Relaxed point defects in ZrMo2O8 (C2/m)

Each is one defect in a periodic cell, named by the atoms that it adds and removes. Nearby atoms may have rearranged, and its site needn't be the most stable one. Unless it was free, the lattice is the bulk crystal's, which may come from another functional.

One interstitial W atom (Mo12O48WZr6), loosely relaxed in HSE06:
67
Lattice="9.7102 0 -0.1795 4.8551 9.0364 -0.0897 -0.62 0 10.7455" pbc="T T T"
Zr 4.881 3.091 -0.055
Zr 9.731 5.943 -0.135
W 9.759 9.035 -0.044
O 13.428 7.53 0.59
O 8.571 1.501 0.678
O 8.643 4.513 0.822
O 3.792 4.524 0.907
O 8.717 7.495 0.874
O 3.859 1.539 0.955
O 11.209 6.005 1.345
O 1.202 0.003 1.353
O 6.353 3.028 1.427
Mo 8.113 2.973 1.536
Mo 7.773 9.035 1.545
Mo 3.259 6.058 1.627
O 10.82 9.035 1.663
O 10.715 2.959 1.808
O 5.873 6.077 1.897
O 3.425 0.004 3.247
O 8.452 2.907 3.201
O 3.61 6.121 3.29
Mo 11.032 9.034 3.443
Mo 10.954 3.011 3.486
Mo 6.099 6.023 3.576
O 3.001 3.027 3.842
O 7.856 6.012 3.76
O 12.727 9.034 3.763
O 5.554 1.478 4.249
O 10.439 4.565 4.183
O 10.411 7.554 4.163
O 5.581 4.469 4.27
O 0.774 1.485 4.449
O 5.629 7.555 4.352
Zr 9.361 6.037 5.19
Zr 4.507 2.994 5.276
Zr 4.753 9.034 5.476
O 8.344 4.508 6.112
O 13.258 7.555 6.123
O 8.403 1.473 6.217
O 3.488 4.524 6.202
O 8.313 7.441 6.261
O 3.456 1.595 6.351
O 10.904 6.069 6.613
O 6.049 2.962 6.693
O 6.251 9.035 6.811
O 5.37 0.003 6.899
Mo 7.805 3.001 6.884
Mo 2.95 6.03 6.975
Mo 8.088 9.035 7.053
O 10.466 3.07 7.177
O 5.624 5.966 7.264
O 8.088 3.07 8.549
Mo 10.524 9.033 8.538
O 3.249 5.964 8.638
Mo 10.728 3.004 8.843
O 12.383 9.035 8.788
Mo 5.875 6.032 8.931
O 3.421 0.003 8.986
O 2.775 2.968 9.239
O 7.631 6.073 9.155
O 10.194 4.519 9.625
O 5.292 7.563 9.596
O 0.431 1.476 9.686
O 5.347 4.513 9.711
O 5.325 1.479 9.837
O 10.182 7.555 9.754
Zr 13.727 9.033 10.197
